Relaxed structures from a DFT study of Si on Ge's site at the 90° Shockley partial in Ge (Fd-3m)

They can include metastable forms and reference structures, such as a clean host or a free molecule. Learned potentials proposed many of the starting structures, and made any amorphous part.

The defect in the dipole's cell (Ge575Si), relaxed in r2SCAN:
576
Lattice="19.6782 -19.7375 0.0104 21.9969 19.7375 -0.0297 0 0 16.0607" pbc="T T T"
Ge 20.504 -16.855 0.015
Ge 22.785 -16.017 0.013
Ge 15.736 -13.565 0.012
Ge 22.695 -13.559 0.009
Ge 18.054 -12.736 0.013
Ge 24.974 -12.693 0.007
Ge 11.008 -10.298 0.016
Ge 18.022 -10.269 0.01
Ge 24.947 -10.25 0.004
Ge 20.344 -9.449 0.007
Ge 20.375 -6.987 0.008
Ge 27.269 -6.993 -0.006
Ge 15.732 -6.159 0.002
Ge 22.7 -6.163 0.004
Ge 29.576 -6.192 0.016
Ge 8.612 -6.144 0.009
Ge 15.835 -3.688 0.003
Ge 22.81 -3.701 0.002
Ge 29.609 -3.747 0.018
Ge 3.828 -2.877 0.02
Ge 18.208 -2.878 0.002
Ge 25.144 -2.879 -0.008
Ge 18.522 -0.426 0.009
Ge 1.127 0.415 0.031
Ge 20.857 0.418 -0.01
Ge 35.526 2.818 0.003
Ge 7.673 2.919 -0.005
Ge 21.152 2.87 0.001
Ge 14.357 3.022 0.016
Ge 30.622 3.58 0.036
Ge 23.5 3.701 0
Ge 37.827 3.706 -0.005
Ge 16.66 3.766 0.003
Ge 30.651 6.084 0.012
Ge 16.721 6.202 0.006
Ge 23.61 6.163 -0.002
Ge 32.999 6.933 -0.011
Ge 19.026 7.007 -0.002
Ge 25.952 6.972 0.001
Ge 25.983 9.442 -0.003
Ge 19.047 9.455 0.001
Ge 14.458 10.256 0.022
Ge 21.35 10.281 -0.007
Ge 28.316 10.258 0.009
Ge 21.314 12.739 -0.01
Ge 28.29 12.737 -0.005
Ge 16.719 13.507 -0.016
Ge 23.619 13.564 -0.012
Ge 23.522 16.024 -0.013
Ge 18.89 16.834 -0.018
Ge 3.494 -0.414 0.081
Ge 7.95 0.45 0.072
Ge 14.432 12.687 0.056
Ge 31.919 -2.987 0.152
Ge 13.925 0.643 0.275
Ge 32.483 -0.646 0.68
Ge 11.605 0.65 1.304
Ge 34.793 -0.632 1.722
Ge 11.043 3.003 1.841
Ge 12.198 -6.082 1.943
Ge 12.234 -3.577 1.875
Ge 24.342 0.405 1.937
Ge 8.716 7.069 1.937
Ge 17.047 -16.854 2.021
Ge 19.34 -16.014 2.024
Ge 19.235 -13.557 2.018
Ge 26.124 -13.526 1.999
Ge 14.505 -12.795 2.018
Ge 21.538 -12.731 2.015
Ge 14.502 -10.298 2.01
Ge 21.503 -10.274 2.011
Ge 28.376 -10.247 1.982
Ge 16.841 -9.463 2.019
Ge 30.689 -9.493 2.002
Ge 9.839 -9.438 2.025
Ge 23.806 -9.439 2.012
Ge 30.682 -7.075 2.009
Ge 16.876 -6.983 2.022
Ge 23.834 -6.987 2.011
Ge 9.844 -6.927 2.012
Ge 19.221 -6.169 2.017
Ge 26.144 -6.169 2.003
Ge 5.033 -3.689 2.034
Ge 19.331 -3.702 2.02
Ge 26.237 -3.716 2.006
Ge 35.22 -3.02 2.008
Ge 21.681 -2.875 2.008
Ge 28.549 -2.913 2.039
Ge 7.355 -2.827 2.043
Ge 14.68 -2.815 1.988
Ge 28.808 -0.451 1.959
Ge 21.969 -0.42 1.99
Ge 17.493 0.425 2.039
Ge 39.367 0.419 1.986
Ge 4.264 2.887 2.014
Ge 17.718 2.882 2.015
Ge 24.659 2.858 1.994
Ge 34.173 3.529 1.999
Ge 27.055 3.641 1.988
Ge 20.041 3.705 2.011
Ge 6.508 3.769 1.98
Ge 13.271 3.901 1.996
Ge 27.13 6.124 1.996
Ge 34.16 6.052 1.992
Ge 20.146 6.163 2.007
Ge 13.297 6.307 2.009
Ge 29.492 6.918 2.037
Ge 15.608 7.036 2.014
Ge 22.466 6.994 2.005
Ge 29.508 9.424 2.014
Ge 15.61 9.463 2.025
Ge 22.499 9.456 2.004
Ge 17.903 10.281 2.008
Ge 24.821 10.278 2.002
Ge 17.864 12.725 2.006
Ge 24.795 12.746 2
Ge 20.151 13.555 1.999
Ge 27.115 13.579 2.002
Ge 20.049 16.006 1.99
Ge 22.328 16.846 1.991
Ge 22.016 19.309 2.001
Ge 32.97 -6.281 2.102
Ge 15.178 -0.383 2.086
Ge 4.669 0.435 2.088
Ge 31.712 2.76 2.113
Ge 32.955 -3.858 2.161
Ge 7.083 -0.355 2.196
Ge 31.102 0.352 2.414
Ge 11.741 -0.356 3.608
Ge 35.759 0.351 3.826
Ge 11.131 -2.764 3.91
Ge 38.174 -0.439 3.935
Ge 27.665 0.379 3.939
Ge 9.886 3.856 3.862
Ge 9.872 6.279 3.921
Ge 20.513 -16.851 4.031
Ge 22.791 -16.009 4.032
Ge 15.728 -13.584 4.02
Ge 22.691 -13.559 4.023
Ge 18.048 -12.75 4.023
Ge 24.978 -12.727 4.017
Ge 11.007 -10.304 4.027
Ge 18.022 -10.283 4.021
Ge 24.939 -10.284 4.015
Ge 20.344 -9.46 4.019
Ge 27.231 -9.465 3.998
Ge 13.335 -9.429 4.009
Ge 20.377 -6.998 4.019
Ge 27.234 -7.038 4.01
Ge 13.352 -6.923 3.986
Ge 29.543 -6.306 4.013
Ge 22.697 -6.166 4.017
Ge 8.682 -6.056 4.03
Ge 15.714 -6.13 4.027
Ge 29.57 -3.902 4.027
Ge 36.333 -3.772 4.043
Ge 22.803 -3.709 4.013
Ge 15.791 -3.648 4.035
Ge 8.67 -3.534 4.023
Ge 3.798 -2.888 4.031
Ge 18.187 -2.863 4.03
Ge 25.125 -2.885 4.009
Ge 3.475 -0.423 4.037
Ge 25.351 -0.428 3.985
Ge 1.148 0.424 4.01
Ge 20.876 0.416 4.034
Ge 28.165 2.81 4.036
Ge 35.488 2.823 3.98
Ge 14.293 2.912 3.982
Ge 21.166 2.871 4.014
Ge 7.621 3.017 4.014
Ge 16.606 3.713 4.018
Ge 23.516 3.697 4.003
Ge 37.81 3.684 3.989
Ge 16.698 6.166 4.02
Ge 23.622 6.165 4.006
Ge 32.999 6.923 4.011
Ge 19.008 6.984 4.012
Ge 25.968 6.976 4.001
Ge 12.159 7.074 4.014
Ge 19.036 9.436 4.011
Ge 12.152 9.492 4.021
Ge 26.002 9.457 4.004
Ge 14.466 10.245 4.041
Ge 21.339 10.27 4.011
Ge 28.341 10.293 4.012
Ge 21.305 12.727 4.008
Ge 28.338 12.79 4.005
Ge 16.718 13.523 4.024
Ge 23.607 13.552 4.005
Ge 23.5 16.01 3.999
Ge 18.9 16.847 3.998
Ge 18.503 -0.41 4.086
Ge 14.035 0.449 4.064
Ge 30.61 3.572 4.148
Ge 30.645 6.078 4.08
Ge 14.448 12.667 4.075
Ge 31.799 -3.006 4.181
Ge 8.049 0.628 4.3
Ge 31.238 -0.653 4.719
Ge 10.359 0.641 5.342
Ge 28.918 -0.647 5.75
Ge 39.349 0.409 5.941
Ge 10.921 2.983 5.87
Ge 17.018 -16.864 6.032
Ge 19.32 -16.028 6.036
Ge 19.224 -13.568 6.035
Ge 26.123 -13.51 6.039
Ge 14.553 -12.742 6.028
Ge 21.528 -12.742 6.033
Ge 14.527 -10.263 6.014
Ge 21.492 -10.285 6.031
Ge 28.384 -10.257 6.001
Ge 23.796 -9.458 6.022
Ge 30.683 -9.46 6.037
Ge 9.838 -9.445 6.037
Ge 16.861 -9.447 6.026
Ge 16.892 -6.977 6.023
Ge 23.817 -7.01 6.025
Ge 30.678 -7.04 6.045
Ge 9.844 -6.938 6.034
Ge 19.234 -6.167 6.025
Ge 26.122 -6.205 6.018
Ge 12.192 -6.091 6.01
Ge 26.183 -3.769 6.021
Ge 5.015 -3.711 6.027
Ge 19.346 -3.705 6.025
Ge 12.222 -3.587 5.985
Ge 28.485 -3.024 6.013
Ge 21.695 -2.874 6.025
Ge 35.169 -2.922 6.028
Ge 7.317 -2.823 6.02
Ge 34.893 -0.453 5.951
Ge 21.987 -0.422 6.035
Ge 24.322 0.421 6.015
Ge 4.27 2.9 6.028
Ge 17.705 2.874 6.028
Ge 24.636 2.874 6.022
Ge 13.231 3.746 5.999
Ge 20.037 3.698 6.019
Ge 27.01 3.681 6.022
Ge 34.315 3.663 6.025
Ge 6.52 3.793 6.043
Ge 34.231 6.14 6.014
Ge 13.265 6.192 6.008
Ge 20.143 6.16 6.019
Ge 27.112 6.152 6.022
Ge 8.732 7.048 5.956
Ge 15.573 6.991 6.029
Ge 22.468 6.983 6.015
Ge 15.593 9.43 6.045
Ge 22.499 9.445 6.015
Ge 29.498 9.449 6.029
Ge 17.895 10.248 6.02
Ge 24.821 10.264 6.013
Ge 17.868 12.69 6.016
Ge 24.789 12.732 6.009
Ge 20.147 13.556 6.014
Ge 27.107 13.56 6.011
Ge 20.055 16.014 6.011
Ge 22.337 16.851 6.008
Ge 22.037 19.318 5.981
Ge 32.977 -6.267 6.088
Ge 32.953 -3.846 6.141
Ge 14.634 -2.814 6.067
Ge 6.803 -0.384 6.129
Ge 4.5 0.432 6.068
Ge 17.322 0.43 6.095
Ge 31.992 2.798 6.137
Ge 29.466 6.96 6.053
Ge 14.895 -0.345 6.203
Ge 32.614 0.386 6.432
Ge 10.229 -0.389 7.62
Ge 10.851 -2.802 7.916
Ge 27.951 0.335 7.855
Ge 36.04 0.381 7.924
Ge 9.889 3.844 7.912
Ge 20.505 -16.855 8.045
Ge 22.786 -16.017 8.044
Ge 15.736 -13.564 8.042
Ge 22.695 -13.559 8.04
Ge 18.054 -12.736 8.044
Ge 24.974 -12.692 8.037
Ge 11.008 -10.297 8.046
Ge 18.022 -10.269 8.04
Ge 24.948 -10.25 8.034
Ge 13.345 -9.455 8.024
Ge 20.344 -9.449 8.038
Ge 27.249 -9.432 8.009
Ge 13.378 -6.966 8.001
Ge 20.375 -6.986 8.039
Ge 27.269 -6.992 8.026
Ge 15.732 -6.158 8.032
Ge 22.7 -6.163 8.034
Ge 29.577 -6.192 8.048
Ge 8.612 -6.144 8.039
Ge 36.318 -3.796 8.014
Ge 8.528 -3.667 8.028
Ge 15.835 -3.688 8.033
Ge 22.811 -3.701 8.038
Ge 18.208 -2.878 8.032
Ge 25.145 -2.878 8.03
Ge 18.522 -0.425 8.04
Ge 25.523 -0.434 7.96
Ge 38.343 -0.436 7.986
Ge 20.857 0.418 8.02
Ge 28.211 2.805 7.989
Ge 35.526 2.819 8.034
Ge 7.673 2.919 8.025
Ge 21.152 2.87 8.031
Ge 14.357 3.022 8.047
Ge 23.5 3.701 8.03
Ge 37.828 3.707 8.026
Ge 16.661 3.766 8.033
Ge 30.651 6.086 8.044
Ge 16.721 6.202 8.036
Ge 23.61 6.163 8.029
Ge 9.865 6.265 7.966
Ge 32.999 6.934 8.019
Ge 12.162 7.043 8.011
Ge 19.026 7.007 8.029
Ge 25.952 6.972 8.031
Ge 25.983 9.442 8.027
Ge 12.156 9.465 8.02
Ge 19.047 9.455 8.031
Ge 21.351 10.281 8.023
Ge 28.316 10.259 8.039
Ge 21.314 12.739 8.021
Ge 28.29 12.738 8.025
Ge 16.719 13.507 8.015
Ge 23.619 13.564 8.019
Ge 23.522 16.024 8.017
Ge 18.891 16.834 8.016
Ge 29.611 -3.747 8.066
Ge 3.828 -2.877 8.051
Ge 3.494 -0.413 8.112
Ge 1.127 0.415 8.061
Ge 7.95 0.45 8.102
Ge 30.622 3.582 8.069
Ge 14.458 10.256 8.053
Ge 14.432 12.687 8.087
Ge 31.921 -2.986 8.182
Ge 13.925 0.643 8.305
Ge 32.483 -0.644 8.71
Ge 11.605 0.65 9.335
Ge 34.793 -0.631 9.753
Ge 12.234 -3.577 9.905
Ge 11.043 3.003 9.871
Ge 19.236 -13.556 10.048
Ge 26.125 -13.524 10.029
Ge 14.505 -12.795 10.049
Ge 21.538 -12.731 10.045
Ge 14.502 -10.298 10.041
Ge 21.504 -10.273 10.042
Ge 28.377 -10.246 10.013
Ge 16.841 -9.463 10.05
Ge 30.687 -9.485 10.037
Ge 23.807 -9.438 10.043
Ge 30.679 -7.064 10.046
Ge 23.834 -6.987 10.042
Ge 9.844 -6.927 10.042
Ge 19.221 -6.169 10.048
Ge 26.143 -6.169 10.035
Ge 12.198 -6.082 9.973
Ge 26.245 -3.717 10.042
Ge 35.215 -3.02 10.043
Ge 21.678 -2.875 10.04
Ge 14.679 -2.815 10.018
Ge 28.811 -0.461 9.996
Ge 21.968 -0.42 10.02
Ge 24.341 0.406 9.968
Ge 39.368 0.42 10.016
Ge 4.264 2.887 10.045
Ge 17.718 2.882 10.046
Ge 24.658 2.859 10.024
Ge 34.173 3.53 10.03
Ge 27.054 3.643 10.019
Ge 20.041 3.706 10.041
Ge 6.509 3.77 10.011
Ge 13.272 3.9 10.028
Ge 27.129 6.125 10.027
Ge 34.16 6.052 10.023
Ge 20.146 6.163 10.037
Ge 13.298 6.306 10.041
Ge 15.608 7.036 10.044
Ge 22.466 6.994 10.035
Ge 8.716 7.07 9.968
Ge 29.508 9.424 10.044
Ge 22.499 9.456 10.034
Ge 17.903 10.281 10.038
Ge 24.821 10.279 10.032
Ge 17.865 12.724 10.037
Ge 24.795 12.746 10.03
Ge 20.152 13.555 10.03
Ge 27.115 13.58 10.033
Ge 20.05 16.006 10.022
Ge 22.329 16.847 10.022
Ge 22.017 19.309 10.032
Ge 17.047 -16.854 10.052
Ge 19.341 -16.014 10.054
Ge 9.839 -9.438 10.056
Ge 16.875 -6.983 10.052
Ge 32.97 -6.28 10.131
Ge 5.033 -3.689 10.064
Ge 19.328 -3.702 10.051
Ge 28.567 -2.929 10.105
Ge 7.355 -2.826 10.073
Ge 15.178 -0.383 10.115
Ge 4.669 0.435 10.118
Ge 17.492 0.425 10.069
Ge 31.713 2.759 10.144
Ge 29.492 6.919 10.068
Ge 15.611 9.463 10.056
Ge 32.948 -3.858 10.195
Ge 7.084 -0.355 10.227
Ge 31.103 0.35 10.446
Ge 11.741 -0.356 11.638
Ge 11.131 -2.764 11.94
Ge 35.759 0.352 11.856
Ge 9.887 3.856 11.892
Ge 24.98 -12.723 12.047
Ge 24.943 -10.278 12.046
Ge 20.343 -9.46 12.05
Ge 27.236 -9.458 12.028
Ge 13.335 -9.429 12.039
Ge 20.376 -6.998 12.049
Ge 27.241 -7.029 12.04
Ge 13.351 -6.924 12.016
Ge 29.543 -6.259 12.043
Ge 22.696 -6.166 12.047
Ge 22.801 -3.709 12.043
Ge 25.123 -2.886 12.039
Ge 25.349 -0.429 12.015
Ge 38.174 -0.438 11.965
Ge 1.149 0.425 12.041
Ge 27.664 0.379 11.968
Ge 35.488 2.823 12.01
Ge 14.293 2.91 12.012
Ge 21.165 2.871 12.044
Ge 7.621 3.018 12.045
Ge 16.606 3.712 12.048
Ge 23.515 3.698 12.033
Ge 37.81 3.685 12.019
Ge 23.622 6.166 12.036
Ge 9.872 6.279 11.951
Ge 32.998 6.922 12.041
Ge 19.008 6.984 12.043
Ge 25.967 6.978 12.032
Ge 12.159 7.075 12.045
Ge 19.036 9.435 12.041
Ge 26.002 9.458 12.034
Ge 21.339 10.27 12.042
Ge 28.341 10.293 12.043
Ge 21.305 12.727 12.038
Ge 28.338 12.791 12.035
Ge 23.608 13.553 12.035
Ge 23.502 16.01 12.029
Ge 18.899 16.847 12.028
Ge 20.514 -16.849 12.061
Ge 22.793 -16.007 12.062
Ge 15.728 -13.584 12.051
Ge 22.693 -13.556 12.054
Ge 18.048 -12.75 12.053
Ge 11.007 -10.305 12.058
Ge 18.022 -10.283 12.052
Ge 8.682 -6.056 12.061
Ge 15.714 -6.13 12.057
Si 29.572 -3.893 12.061
Ge 36.333 -3.773 12.073
Ge 15.789 -3.648 12.065
Ge 8.67 -3.534 12.054
Ge 3.799 -2.888 12.061
Ge 18.185 -2.863 12.06
Ge 3.475 -0.423 12.067
Ge 18.501 -0.409 12.117
Ge 14.035 0.447 12.094
Ge 20.874 0.416 12.064
Ge 28.164 2.81 12.066
Ge 30.645 6.077 12.11
Ge 16.698 6.166 12.05
Ge 12.152 9.494 12.052
Ge 14.466 10.247 12.071
Ge 14.447 12.668 12.105
Ge 16.718 13.523 12.054
Ge 31.765 -3.025 12.211
Ge 30.609 3.571 12.178
Ge 8.049 0.629 12.331
Ge 31.233 -0.661 12.747
Ge 10.359 0.641 13.372
Ge 28.916 -0.652 13.775
Ge 10.921 2.983 13.901
Ge 14.527 -10.264 14.044
Ge 28.385 -10.256 14.031
Ge 26.121 -6.205 14.047
Ge 12.192 -6.091 14.04
Ge 26.189 -3.771 14.047
Ge 12.221 -3.587 14.015
Ge 28.499 -3.04 14.009
Ge 7.317 -2.823 14.05
Ge 34.893 -0.454 13.98
Ge 24.32 0.422 14.044
Ge 39.349 0.41 13.971
Ge 13.232 3.745 14.028
Ge 20.037 3.698 14.05
Ge 34.23 6.138 14.044
Ge 13.266 6.191 14.036
Ge 8.732 7.049 13.986
Ge 22.468 6.983 14.046
Ge 22.499 9.446 14.046
Ge 24.821 10.264 14.044
Ge 17.868 12.69 14.046
Ge 24.789 12.732 14.04
Ge 20.147 13.556 14.044
Ge 27.107 13.56 14.041
Ge 20.056 16.014 14.039
Ge 22.338 16.851 14.038
Ge 22.037 19.319 14.011
Ge 17.018 -16.864 14.062
Ge 19.321 -16.028 14.066
Ge 19.224 -13.568 14.065
Ge 26.123 -13.509 14.069
Ge 14.552 -12.743 14.058
Ge 21.529 -12.742 14.063
Ge 21.492 -10.285 14.061
Ge 23.796 -9.458 14.053
Ge 30.681 -9.452 14.063
Ge 9.838 -9.445 14.067
Ge 16.86 -9.447 14.056
Ge 16.891 -6.977 14.053
Ge 23.815 -7.01 14.055
Ge 30.675 -7.03 14.069
Ge 9.844 -6.939 14.064
Ge 32.977 -6.266 14.119
Ge 19.233 -6.167 14.055
Ge 5.015 -3.711 14.058
Ge 19.343 -3.705 14.054
Ge 21.691 -2.874 14.053
Ge 35.163 -2.922 14.054
Ge 14.633 -2.814 14.098
Ge 21.986 -0.422 14.064
Ge 4.5 0.432 14.098
Ge 17.321 0.43 14.126
Ge 4.271 2.9 14.059
Ge 17.705 2.874 14.059
Ge 24.635 2.874 14.052
Ge 27.008 3.684 14.051
Ge 34.314 3.661 14.055
Ge 6.52 3.794 14.073
Ge 20.143 6.16 14.05
Ge 27.111 6.154 14.051
Ge 15.573 6.991 14.059
Ge 29.465 6.96 14.083
Ge 15.593 9.431 14.075
Ge 29.498 9.45 14.059
Ge 17.895 10.247 14.05
Ge 32.945 -3.845 14.168
Ge 6.803 -0.384 14.159
Ge 14.895 -0.345 14.233
Ge 31.991 2.793 14.165
Ge 32.612 0.379 14.46
Ge 10.229 -0.389 15.651
Ge 10.851 -2.802 15.947
Ge 27.948 0.337 15.879
Ge 9.889 3.844 15.942
Ge 27.249 -9.432 16.039
Ge 13.378 -6.966 16.031
Ge 36.317 -3.796 16.038
Ge 25.521 -0.434 15.988
Ge 38.342 -0.436 16.015
Ge 36.039 0.38 15.954
Ge 28.21 2.806 16.014
Ge 9.865 6.265 15.996
Ge 12.162 7.043 16.037
Ge 12.156 9.465 16.044
Ge 13.345 -9.455 16.055
Ge 8.528 -3.668 16.059
